Relaxed structures from a DFT study of these cases:
- a full inhibitor layer of hexafluoroacetylacetone (enol) (bound by Hhfac + OH* → C5HO2F6* + H2O) on amorphous SiO2 with 4.1 OH per nm²
- an inhibitor layer of hexafluoroacetylacetone (enol) (bound by Hhfac + OH* → C5HO2F6* + H2O) on amorphous SiO2 with 4.1 OH per nm²

They can include metastable forms and reference structures, such as a clean host or a free molecule. Learned potentials proposed many of the starting structures, and made any amorphous part.

A slab (H12O60Si29), relaxed in r2SCAN+rVV10 with the first 34 atoms held:
101
Lattice="12.0481 0 0 -0.1842 12.0409 0 0 0 30" pbc="T T F"
H 6.495 8.504 6
H 1.397 2.37 6.221
H 5.891 4.253 6.189
H 11.44 11.547 6.235
O 0.269 11.591 6.618
O 0.771 2.226 6.933
O 8.161 3.645 7.092
H 10.633 4.226 7.212
Si 6.606 3.958 7.436
Si 6.571 8.685 7.449
Si 0.771 0.764 7.654
O 7.192 10.182 7.744
H 2.94 4.14 7.884
Si 9.444 3.98 8.027
O 5.941 2.668 8.148
O 7.549 7.546 8.092
O 5.076 8.57 8.086
O 2.237 0.405 8.21
O 6.488 5.182 8.481
O 9.145 0.083 8.704
O 11.695 0.874 8.784
O 9.067 5.368 8.81
O 3.884 10.753 8.875
O 9.703 2.679 8.951
Si 7.654 6.183 8.968
Si 7.948 10.878 9.001
Si 3.326 0.06 9.346
Si 10.2 1.178 9.301
Si 4.285 9.267 9.312
O 8.806 9.659 9.647
O 2.968 8.441 9.835
O 6.863 11.426 10.101
O 5.329 9.28 10.562
O 2.308 11.819 10.685
Si 3.018 4.296 9.329
O 3.019 5.893 9.452
O 4.471 1.164 9.66
Si 5.367 2.514 9.67
O 4.386 3.747 9.988
O 1.81 3.6 10.159
O 7.322 6.419 10.536
Si 2.855 7.018 10.567
O 6.529 2.623 10.811
O 10.35 1.094 10.902
Si 9.197 9.473 11.215
O 1.411 6.778 11.27
O 11.729 3.276 11.546
O 10.682 9.997 11.501
O 4.137 7.026 11.574
Si 1.297 3.309 11.669
O 9.001 7.96 11.715
Si 7.106 11.491 11.705
O 9.042 3.18 11.776
Si 10.451 2.363 11.912
Si 4.961 8.4 11.91
O 7.965 0.861 12.035
Si 7.608 2.434 12.012
Si 7.655 7.083 11.966
Si 2.011 0.28 12.142
O 8.179 10.362 12.104
O 1.947 1.914 12.217
O 0.335 11.781 12.373
O 6.407 7.998 12.49
O 1.684 4.568 12.653
Si 1.177 6.12 12.738
O 5.862 11.321 12.724
O 3.963 9.254 12.846
Si 11.427 10.573 12.813
O 7.941 6.051 13.17
O 11.71 6.144 13.338
O 2.765 11.62 13.268
O 10.727 1.83 13.403
O 0.227 9.311 13.363
O 7.132 2.757 13.524
O 1.963 7.169 13.711
O 10.37 11.22 13.884
Si 3.37 10.273 13.956
Si 1.172 8.449 14.366
Si 5.953 11.274 14.376
Si 10.305 0.7 14.471
H 8.006 10.389 14.452
Si 8.235 6.455 14.731
O 8.748 0.934 14.808
Si 11.194 6.601 14.829
O 9.702 7.181 14.762
O 7.137 10.258 14.85
O 6.228 0.724 14.949
Si 7.385 1.848 14.876
O 2.281 9.494 14.882
O 4.574 10.67 14.937
H 7.022 8.331 15.138
O 7.107 7.393 15.37
O 0.15 7.75 15.42
O 8.346 5.102 15.627
O 11.26 0.958 15.752
O 11.115 5.306 15.82
H 11.833 4.671 15.861
H 9.253 4.918 15.921
H 7.536 3.693 16.073
O 7.313 2.749 16.188
H 11.149 0.42 16.537

A slab (C15F18H12O63Si29), relaxed in r2SCAN+rVV10 with the first 34 atoms held:
137
Lattice="12.0481 0 0 -0.1842 12.0409 0 0 0 30" pbc="T T F"
H 6.495 8.504 6
H 1.397 2.37 6.221
H 5.891 4.253 6.189
H 11.44 11.547 6.235
O 0.269 11.591 6.618
O 0.771 2.226 6.933
O 8.161 3.645 7.092
H 10.633 4.226 7.212
Si 6.606 3.958 7.436
Si 6.571 8.685 7.449
Si 0.771 0.764 7.654
O 7.192 10.182 7.744
H 2.94 4.14 7.884
Si 9.444 3.98 8.027
O 5.941 2.668 8.148
O 7.549 7.546 8.092
O 5.076 8.57 8.086
O 2.237 0.405 8.21
O 6.488 5.182 8.481
O 9.145 0.083 8.704
O 11.695 0.874 8.784
O 9.067 5.368 8.81
O 3.884 10.753 8.875
O 9.703 2.679 8.951
Si 7.654 6.183 8.968
Si 7.948 10.878 9.001
Si 3.326 0.06 9.346
Si 10.2 1.178 9.301
Si 4.285 9.267 9.312
O 8.806 9.659 9.647
O 2.968 8.441 9.835
O 6.863 11.426 10.101
O 5.329 9.28 10.562
O 2.308 11.819 10.685
Si 3.006 4.301 9.334
O 2.997 5.895 9.479
O 4.469 1.165 9.66
Si 5.355 2.516 9.658
O 4.378 3.748 9.988
O 1.798 3.599 10.159
O 7.314 6.458 10.516
Si 2.851 7.028 10.591
O 6.54 2.618 10.774
O 10.341 1.101 10.904
Si 9.201 9.483 11.212
O 1.418 6.803 11.325
O 10.683 10.034 11.471
O 11.739 3.276 11.58
O 4.141 7.036 11.586
Si 1.311 3.323 11.684
O 9.028 7.968 11.721
Si 7.1 11.477 11.715
O 9.041 3.169 11.786
Si 10.459 2.362 11.926
Si 4.988 8.395 11.926
Si 7.601 2.438 11.977
Si 7.691 7.077 11.951
Si 2.016 0.301 12.132
O 7.935 0.862 12.086
O 8.184 10.365 12.091
O 1.98 1.932 12.219
O 0.324 11.842 12.356
O 6.426 7.941 12.515
O 1.723 4.58 12.654
O 5.863 11.294 12.744
Si 1.196 6.121 12.789
Si 11.435 10.613 12.772
O 4.007 9.247 12.888
O 8.058 5.914 12.998
O 2.766 11.611 13.23
O 0.267 9.366 13.296
O 10.729 1.8 13.407
O 11.74 6.109 13.408
O 7.039 2.801 13.463
O 1.949 7.196 13.768
O 10.384 11.243 13.871
Si 3.373 10.291 13.956
Si 1.146 8.503 14.353
Si 5.962 11.269 14.398
Si 10.274 0.687 14.47
Si 8.528 5.799 14.536
Si 7.364 1.918 14.782
O 9.002 4.281 14.767
O 6.282 0.747 14.938
O 8.799 1.177 14.91
Si 11.278 6.539 14.928
O 9.69 6.879 14.863
O 2.262 9.539 14.885
O 7.13 10.283 14.859
O 4.537 10.763 14.949
F 4.511 5.687 15.048
O 7.132 6.248 15.312
O 0.05 7.889 15.382
F 4.862 7.78 15.485
H 7.827 10.517 15.492
F 2.061 0.794 15.579
H 9.361 4.026 15.632
O 11.351 0.913 15.727
O 11.616 5.314 15.919
C 4.933 6.539 15.987
O 7.077 2.909 16.079
O 9.275 11.037 16.34
C 6.379 6.225 16.37
C 0.01 0.138 16.508
C 1.4 0.725 16.744
H 11.15 5.267 16.761
F 4.648 3.476 16.923
F 4.105 6.464 17.033
C 10.164 10.517 17.002
C 11.503 11.014 17.1
F 1.311 1.96 17.239
O 9.761 2.906 17.169
C 6.808 2.625 17.339
O 9.048 5.622 17.312
F 4.804 1.372 17.406
F 8.697 8.696 17.389
F 1.934 12.021 17.588
C 5.312 2.583 17.662
C 6.733 6.01 17.66
H 0.173 10.495 17.717
C 9.783 9.298 17.876
F 10.769 8.398 17.958
C 9.153 2.451 18.116
C 8.091 5.771 18.056
C 7.716 2.408 18.312
H 5.962 6.058 18.415
F 5.088 2.859 18.955
F 11.262 2.032 19.145
F 9.506 9.72 19.121
F 9.743 0.492 19.299
C 9.96 1.825 19.282
H 7.348 2.18 19.303
C 8.356 5.749 19.58
F 9.522 5.165 19.854
F 8.39 7.005 20.052
F 7.39 5.087 20.242
F 9.568 2.312 20.468
